Relaxed structures: Pnma TiSi(001) on Pnnm Zr2Se(010)

2 cells of TiSi(001) on 1 of Zr2Se(010), with [010] along [001]; the film is strained by −0.2% and −2.6% in the plane and +0.6% along its normal. The learned potential PET-MAD placed the film on the substrate, for up to three pairs of terminations. DFT then relaxed up to 6 Å on each side of the interface, with the rest of the substrate held and the rest of the film rigid, and the same atoms of each slab alone.

The interface (12 Se, 20 Si, 20 Ti and 24 Zr atoms), relaxed in r2SCAN+rVV10:
76
Lattice="3.618 0 0 0 12.6612 0 0 0 40.96" pbc="T T F"
Se 3.613 10.351 6.679
Zr 0.002 0.288 7.485
Se 0.002 3.145 7.702
Zr 1.805 5.255 7.801
Zr 3.616 7.887 7.854
Zr 1.807 10.755 8.707
Zr 1.812 1.885 9.398
Zr 0 4.743 10.205
Zr 1.811 7.349 10.254
Se 0 9.406 10.31
Zr 3.615 12.242 10.794
Se 0.002 2.306 11.437
Zr 1.809 10.121 12.237
Se 1.809 5.33 12.293
Zr 0 7.318 12.919
Zr 1.809 0.988 13.024
Zr 0 3.791 13.707
Se 0 11.661 13.65
Se 1.809 8.645 14.533
Zr 1.809 5.917 15.18
Zr 0 1.059 15.655
Se 1.809 3.115 15.662
Zr 1.809 11.109 15.716
Zr 0 8.236 16.534
Zr 0 4.412 17.308
Zr 1.809 1.53 18.114
Se 1.809 9.532 18.195
Zr 0 11.589 18.209
Zr 1.809 6.738 18.581
Se 1.809 3.977 19.343
Se 0 0.973 20.16
Zr 0 9.004 20.221
Zr 0 5.405 20.807
Zr 1.809 11.614 20.896
Se 1.809 7.346 21.364
Zr 1.809 2.483 21.731
Si 0 10.611 22.82
Si 0 4.031 23.144
Ti 1.809 5.796 23.388
Ti 1.808 12.4 23.443
Si 0 1.39 24.041
Si 0 7.463 24.304
Ti 1.809 9.313 24.266
Ti 1.809 3.006 24.649
Ti 0 11.465 25.574
Ti 0 5.14 25.707
Si 1.809 0.63 25.78
Si 1.809 6.946 25.784
Si 1.809 10.124 26.788
Ti 0 2.021 26.905
Si 1.809 3.823 26.945
Ti 0 8.332 26.907
Ti 1.809 6.166 28.23
Ti 1.809 12.478 28.204
Si 0 4.379 28.294
Si 0 10.709 28.294
Si 0 1.213 29.363
Ti 1.809 2.985 29.436
Si 0 7.543 29.363
Ti 1.809 9.315 29.436
Ti 3.618 5.196 30.726
Ti 3.618 11.526 30.726
Si 1.808 0.637 30.776
Si 1.808 6.968 30.776
Ti 3.618 2.036 31.907
Si 1.808 3.82 31.868
Ti 3.618 8.367 31.907
Si 1.808 10.151 31.868
Ti 1.808 6.177 33.191
Ti 1.808 12.508 33.191
Si 3.616 4.394 33.423
Si 3.616 10.725 33.423
Ti 1.807 2.806 34.277
Ti 1.807 9.136 34.277
Si 3.616 1.131 34.377
Si 3.616 7.462 34.377

The slab of Pnnm Zr2Se(010) alone (12 Se and 24 Zr atoms), relaxed in r2SCAN+rVV10:
36
Lattice="3.618 0 0 0 12.6612 0 0 0 28" pbc="T T F"
Se 3.613 10.351 6.558
Zr 0.002 0.288 7.364
Se 0.002 3.145 7.581
Zr 1.805 5.255 7.679
Zr 3.616 7.887 7.732
Zr 1.807 10.755 8.586
Zr 1.812 1.885 9.277
Zr 0 4.743 10.083
Zr 1.811 7.349 10.133
Se 0 9.406 10.188
Zr 3.615 12.242 10.673
Se 0.002 2.306 11.316
Zr 1.809 10.121 12.115
Se 1.809 5.33 12.172
Zr 0 7.318 12.798
Zr 1.809 0.988 12.903
Se 0 11.661 13.529
Zr 0 3.791 13.585
Se 1.809 8.645 14.412
Zr 1.809 5.917 15.059
Zr 0 1.059 15.534
Se 1.809 3.115 15.541
Zr 1.809 11.109 15.594
Zr 0 8.236 16.457
Zr 0 4.428 17.15
Zr 1.809 1.469 18.004
Zr 0 11.529 18.05
Se 1.809 9.508 18.172
Zr 1.809 6.685 18.559
Se 1.809 3.935 19.132
Se 0 0.788 20.144
Zr 0 8.707 20.098
Zr 1.809 11.29 20.452
Zr 0 5.108 20.809
Zr 1.809 2.513 21.309
Se 1.809 7.081 21.447

The strained slab of Pnma TiSi(001) alone (20 Si and 20 Ti atoms), relaxed in r2SCAN+rVV10:
40
Lattice="3.618 0 0 0 12.6612 0 0 0 25.6" pbc="T T F"
Si 0 4.285 7.2
Si 0 10.616 7.2
Ti 1.809 5.954 7.299
Ti 1.809 12.285 7.299
Si 0 1.189 8.173
Si 0 7.52 8.173
Ti 1.809 3.024 8.436
Ti 1.809 9.355 8.436
Si 1.809 0.644 9.722
Ti 0 5.185 9.696
Si 1.809 6.974 9.722
Ti 0 11.515 9.696
Si 1.809 3.799 10.846
Si 1.809 10.13 10.846
Ti 0 2.014 10.864
Ti 0 8.345 10.864
Ti 1.809 6.159 12.177
Ti 1.809 12.49 12.177
Si 0 4.374 12.265
Si 0 10.705 12.265
Si 0 1.208 13.335
Si 0 7.539 13.335
Ti 1.809 2.98 13.408
Ti 1.809 9.311 13.408
Si 1.808 0.632 14.747
Ti 0 5.191 14.698
Si 1.808 6.963 14.747
Ti 0 11.522 14.698
Si 1.808 3.816 15.84
Si 1.808 10.146 15.84
Ti 0 2.032 15.879
Ti 0 8.362 15.879
Ti 1.808 6.173 17.163
Ti 1.808 12.503 17.163
Si 3.617 4.389 17.395
Si 3.617 10.72 17.395
Ti 1.807 2.801 18.249
Ti 1.807 9.131 18.249
Si 3.616 1.126 18.348
Si 3.616 7.457 18.348

The interface (12 Se, 20 Si, 20 Ti and 24 Zr atoms), relaxed in r2SCAN+rVV10:
76
Lattice="3.618 0 0 0 12.6612 0 0 0 40.96" pbc="T T F"
Se 1.809 5.531 6.8
Zr 1.809 10.104 6.973
Zr 0.001 7.472 7.518
Zr 1.809 1.311 7.878
Se 3.617 11.883 8.044
Zr 3.617 3.945 8.159
Se 1.809 8.696 9.134
Zr 1.81 5.966 9.704
Se 1.809 3.145 10.071
Zr 0 1.115 10.221
Zr 1.809 11.163 10.209
Zr 3.617 8.203 11.108
Zr 0 4.44 11.802
Zr 1.809 1.552 12.64
Se 1.809 9.546 12.694
Zr 0 11.602 12.701
Zr 1.809 6.744 13.176
Se 1.809 4.016 13.823
Zr 0 8.87 14.65
Se 0 1 14.706
Zr 1.809 11.673 15.332
Zr 0 5.343 15.437
Zr 1.809 2.54 16.119
Se 1.809 7.331 16.063
Se 0 10.315 16.911
Zr 0 0.442 17.514
Se 0 3.357 17.977
Zr 1.809 5.382 18.202
Zr 0 7.879 18.233
Zr 1.809 10.819 18.829
Zr 1.809 1.954 19.48
Se 0 9.529 20.52
Zr 0 4.856 20.738
Zr 0 12.204 21.022
Zr 1.809 7.588 21.318
Se 0 2.15 21.429
Si 1.809 5.296 22.81
Si 1.809 11.752 23.02
Ti 0 9.905 23.064
Ti 0 3.592 23.4
Si 1.809 8.395 24.013
Ti 0 6.588 24.144
Ti 0 0.312 24.348
Si 1.809 2.072 24.312
Ti 1.809 4.474 25.53
Si 0 8.964 25.525
Ti 1.809 10.783 25.5
Si 0 2.65 25.758
Si 0 5.836 26.675
Ti 1.809 7.614 26.734
Si 0 12.119 26.718
Ti 1.809 1.251 26.834
Ti 0 9.764 28.026
Ti 0 3.487 28.121
Si 1.809 5.24 28.146
Si 1.809 11.57 28.146
Si 1.809 2.075 29.215
Si 1.809 8.406 29.215
Ti 0 0.303 29.289
Ti 0 6.634 29.289
Si 3.617 2.651 30.628
Ti 1.809 4.423 30.579
Si 3.617 8.981 30.628
Ti 1.809 10.753 30.579
Si 3.617 5.798 31.721
Si 3.617 12.129 31.721
Ti 1.809 1.251 31.76
Ti 1.809 7.582 31.76
Ti 3.617 3.441 33.044
Ti 3.617 9.772 33.044
Si 1.807 5.224 33.276
Si 1.807 11.555 33.276
Ti 3.616 0.482 34.13
Ti 3.616 6.813 34.13
Si 1.807 2.157 34.229
Si 1.807 8.487 34.229

The slab of Pnnm Zr2Se(010) alone (12 Se and 24 Zr atoms), relaxed in r2SCAN+rVV10:
36
Lattice="3.618 0 0 0 12.6612 0 0 0 28" pbc="T T F"
Se 1.809 5.531 6.561
Zr 1.809 10.104 6.735
Zr 0.001 7.472 7.279
Zr 1.809 1.311 7.639
Se 3.617 11.883 7.805
Zr 3.617 3.945 7.92
Se 1.809 8.696 8.896
Zr 1.81 5.966 9.465
Se 1.809 3.145 9.833
Zr 0 1.115 9.982
Zr 1.809 11.163 9.97
Zr 3.617 8.203 10.869
Zr 0 4.44 11.563
Zr 1.809 1.552 12.401
Se 1.809 9.546 12.455
Zr 0 11.602 12.462
Zr 1.809 6.744 12.937
Se 1.809 4.016 13.584
Zr 0 8.87 14.411
Se 0 1 14.467
Zr 1.809 11.673 15.093
Zr 0 5.343 15.198
Se 1.809 7.331 15.824
Zr 1.809 2.54 15.88
Se 0 10.347 16.702
Zr 0 0.415 17.359
Se 0 3.261 17.781
Zr 1.809 5.309 17.877
Zr 0 7.897 17.906
Zr 1.809 10.753 18.733
Zr 1.809 1.986 19.424
Zr 0 4.813 20.289
Zr 1.809 7.427 20.336
Se 0 9.574 20.478
Zr 0 12.431 20.59
Se 0 2.328 21.453
